Relaxed surfaces of Ba3SrRu2O9 (C2/c)

Miller indices refer to the conventional cell with roughly a = 6.0 Å, b = 10.4 Å, c = 15.2 Å, beta = 91.7°. A slab's termination, or an adsorbate's site, needn't be the most stable one. Unless it was free, the lattice is the bulk crystal's, which may come from another functional.

A (001) slab (12 Ba, 36 O, 8 Ru and 4 Sr atoms), relaxed in r2SCAN:
60
Lattice="5.9993 0 0 0 10.3218 0 0 0 30.8627" pbc="T T F"
Sr 0.084 0.015 8.003
O 2.01 9.711 9.002
O 2.77 6.985 9.21
O 4.737 8.992 9.186
O 5.794 1.724 9.45
O 1.417 4.049 9.483
O 4.634 4.28 9.512
Ba 0.044 6.627 9.594
Ba 2.994 1.871 9.873
Ru 3.093 8.552 10.082
Ru 5.971 3.391 10.417
O 1.593 8.056 11.426
O 4.234 7.617 11.531
O 3.276 10.104 11.51
Ba 2.991 5.156 11.573
O 0.144 4.962 11.74
Ba 5.987 10.313 11.709
O 1.258 2.475 11.82
O 4.557 2.744 11.84
Ru 2.989 8.613 12.846
Ru 5.99 3.417 13.127
Ba 5.985 6.847 13.659
O 2.683 7.006 13.794
O 1.71 9.601 13.81
O 4.475 9.146 13.882
Ba 2.992 1.758 14.072
O 1.445 4.08 14.112
O 4.739 4.441 14.091
O 5.789 1.889 14.19
Sr 2.989 5.309 15.443
Sr 0.011 10.17 15.427
O 3.21 3.268 16.68
O 4.259 0.716 16.778
O 1.554 1.078 16.758
Ba 0.007 3.4 16.799
O 4.524 6.333 16.988
O 1.29 5.879 17.06
O 0.317 8.473 17.077
Ba 3.014 8.631 17.212
Ru 3.009 1.74 17.743
Ru 0.011 6.865 18.024
O 4.442 2.413 19.03
O 1.742 2.682 19.05
O 2.856 0.195 19.129
Ba 3.012 5.166 19.161
Ba 0.009 0.001 19.297
O 4.765 7.861 19.339
O 5.723 5.374 19.359
O 1.407 7.423 19.444
Ru 3.028 1.765 20.453
Ru 5.906 6.927 20.787
Ba 0.006 3.285 20.997
Ba 2.955 8.851 21.276
O 4.365 0.876 21.357
O 1.583 1.108 21.387
O 3.206 3.433 21.42
O 4.262 6.486 21.683
O 0.23 8.493 21.66
O 0.99 5.767 21.867
Sr 2.915 5.141 22.867

A (001) slab (6 Ba, 18 O, 4 Ru and 2 Sr atoms), relaxed in r2SCAN with the first 10 atoms held:
30
Lattice="5.9693 0 0 -2.9546 5.1868 0 0 0 29.7188" pbc="T T F"
Ru 2.972 1.689 13.01
O 1.543 0.734 13.787
O 4.279 0.704 13.932
Ba 0.03 3.448 13.887
O 2.908 3.066 14.287
Sr 0 0 15.431
O 0.107 2.12 16.575
O -1.265 4.482 16.931
Ba 2.985 1.739 16.976
O 1.472 4.453 17.076
Sr 0.059 0.189 7.927
O 1.652 1.219 9.188
O 4.494 1.196 9.26
O 3.1 3.64 9.388
Ba 0.038 3.547 9.822
Ru 3.045 1.923 10.283
O 3.015 0.291 11.508
Ba -0.024 0.085 11.664
O 1.684 2.638 11.692
O 4.358 2.605 11.762
Ru 0.054 3.505 17.853
O 1.299 2.517 19.129
O -1.304 2.579 19.058
Ba 3.009 5.044 19.311
O -0.009 4.886 19.356
Ru -0.066 3.22 20.627
Ba 2.957 1.541 21.261
O -0.172 1.541 21.374
O -1.529 3.854 21.447
O 1.377 3.857 21.453

A (112) slab (18 Ba, 54 O, 12 Ru and 6 Sr atoms), relaxed in r2SCAN with the first 40 atoms held:
90
Lattice="5.9693 0 0 -0.3376 18.5643 0 0 0 29.4426" pbc="T T F"
O 4.461 6.626 12.298
O 5.663 12.625 12.332
Ba 2.785 12.077 12.408
O 0.052 0.199 12.568
Ba 5.777 9.167 12.647
Ba 2.749 18.492 12.587
O 2.843 8.897 12.666
Ba -0.228 15.583 12.826
O 4.403 2.47 12.936
O 2.863 15.034 12.902
O 1.165 2.771 13.126
Ru 2.958 6.994 13.363
Ba -0.027 5.298 14.218
O 3.081 5.362 14.3
O 1.344 10.551 14.355
O 4.08 10.686 14.416
Sr 2.955 3.032 14.721
O 1.512 7.718 14.658
Ru 2.773 9.362 14.677
Sr -0.199 12.314 14.721
O 1.398 16.731 14.675
O 4.173 7.897 14.767
Ru 2.799 15.266 14.766
O 4.06 16.909 14.785
O 1.491 13.942 15.026
O 2.828 0.701 15.143
O 4.228 14.077 15.087
Ba 5.936 0.766 15.224
Ru 2.614 17.633 16.08
O 4.744 3.292 16.317
O 1.506 3.594 16.506
O 2.709 9.593 16.541
Ba 5.8 9.045 16.616
Ba -0.205 15.461 16.796
O 2.729 15.731 16.776
O 5.857 5.865 16.875
Ba 2.822 6.136 16.855
Ba 2.786 12.551 17.035
O -0.092 12.003 17.11
O 1.111 18.002 17.145
O 4.368 9.522 8.113
O 1.34 9.588 8.118
Ba 2.815 11.824 8.523
O -0.188 11.881 8.534
O -0.094 18.418 8.666
Ba 3.011 0.125 8.967
Ru -0.145 9.986 9.089
O -0.074 8.309 10.086
Ba 2.834 8.629 10.09
O 4.233 13.5 10.191
O 1.171 13.621 10.271
O 4.609 1.29 10.507
O 4.435 10.762 10.539
Ru 5.738 12.404 10.457
Sr 2.77 15.281 10.501
Ru -0.229 18.404 10.483
O 1.487 1.449 10.645
Sr -0.051 6.09 10.56
O 1.177 10.843 10.556
O 4.345 17.13 10.632
O 1.252 17.204 10.717
O 5.778 3.78 10.956
Ba 2.867 3.718 11.322
Ru 5.904 2.11 11.829
O 1.759 6.261 12.025
O 3.813 18.367 17.418
Ru 0.005 3.954 17.614
Ba 3.042 2.345 18.121
O 0.131 2.284 18.487
O 4.32 7.424 18.726
O 4.423 4.614 18.798
O 1.227 7.498 18.811
O 1.301 4.774 18.935
Sr 2.801 9.347 18.942
O 4.394 13.785 18.886
O 1.136 13.866 18.904
Sr 5.623 18.538 18.883
Ru 5.8 6.224 18.959
Ru -0.167 12.224 18.986
O 4.4 11.007 19.172
O 1.339 11.128 19.252
Ba 2.738 15.999 19.352
O 5.646 16.319 19.357
Ru -0.253 14.642 20.354
Ba 2.899 5.939 20.476
O 5.666 6.21 20.777
O -0.209 12.747 20.909
Ba 2.757 12.804 20.92
O 4.232 15.039 21.325
O 1.204 15.106 21.329

A (011) slab (18 Ba, 54 O, 12 Ru and 6 Sr atoms), relaxed in r2SCAN with the first 42 atoms held:
90
Lattice="5.9993 0 0 -0.5523 18.2599 0 0 0 29.9304" pbc="T T F"
O 1.611 12.441 12.157
O 4.313 12.858 12.434
O 5.207 18.049 12.62
O -0.138 6.111 12.709
Ba 2.444 17.951 12.684
Ba -0.414 15.195 12.776
Ba 2.862 5.982 12.897
Ba 0.003 3.226 12.989
O 2.585 15.066 12.964
O 3.24 3.128 13.053
O 4.133 8.319 13.239
O 0.836 8.736 13.516
Ru 2.769 13.072 13.496
O 2.964 11.393 14.315
Ba -0.273 11.369 14.43
O 1.887 1.494 14.809
O 1.261 13.589 14.751
O 0.857 16.358 14.832
Ru 3.045 2.97 14.915
O 1.538 4.327 14.944
Sr 0 0 14.965
Sr 2.724 9.13 14.965
O 3.909 13.933 14.987
Ru 2.402 15.29 15.016
O 4.59 1.902 15.099
O 3.56 16.766 15.121
O 4.186 4.671 15.179
Ba 5.72 6.891 15.5
O 2.483 6.867 15.615
Ru 2.678 5.188 16.435
O 4.611 9.524 16.415
O 1.314 9.941 16.691
Ba 5.444 15.033 16.941
O 2.207 15.132 16.878
O 2.862 3.194 16.966
Ba 2.585 12.278 17.034
Ba 3.003 0.309 17.247
Ba 5.861 3.065 17.154
O 5.585 12.149 17.222
O 0.24 0.211 17.31
O 1.134 5.402 17.497
O 3.836 5.819 17.773
O 4.292 15.486 8.173
O 1.234 15.67 8.247
Ba 2.788 17.707 8.596
O 0.143 6.19 8.799
O -0.435 17.942 8.798
Ba 2.858 6.335 9.138
Ru -0.294 15.977 9.209
O -0.138 14.281 10.151
Ba 2.64 14.609 10.261
O 4.367 1.022 10.586
O 4.564 4.724 10.559
Ru -0.056 6 10.6
O 4.237 16.584 10.603
Sr 2.968 2.901 10.68
O 4.445 7.434 10.719
O 0.955 16.851 10.733
Ru 5.971 0.011 10.767
O 1.461 4.838 10.769
Sr -0.245 12.104 10.752
O 1.28 7.631 10.942
O 1.166 1.434 11.007
O 5.501 9.885 11.461
Ba 2.688 9.739 11.655
Ru 5.688 8.112 12.138
Ru -0.241 10.148 17.793
Ba 2.759 8.521 18.275
O -0.053 8.375 18.469
O 4.282 16.825 18.923
O 4.167 10.629 18.989
O 4.492 1.408 19.198
Sr 5.692 6.156 19.179
O 1.002 10.826 19.211
O 3.986 13.422 19.161
Ru -0.524 18.249 19.164
O 1.209 1.676 19.327
Ru 5.503 12.26 19.33
Sr 2.479 15.359 19.25
O 1.081 17.239 19.345
O 0.884 13.536 19.372
Ba 2.807 3.651 19.669
O 5.584 3.979 19.78
Ru 5.741 2.282 20.721
Ba 2.589 11.925 20.792
O 5.883 0.318 21.133
O 5.304 12.07 21.132
Ba 2.659 0.553 21.335
O 4.213 2.59 21.684
O 1.155 2.773 21.757
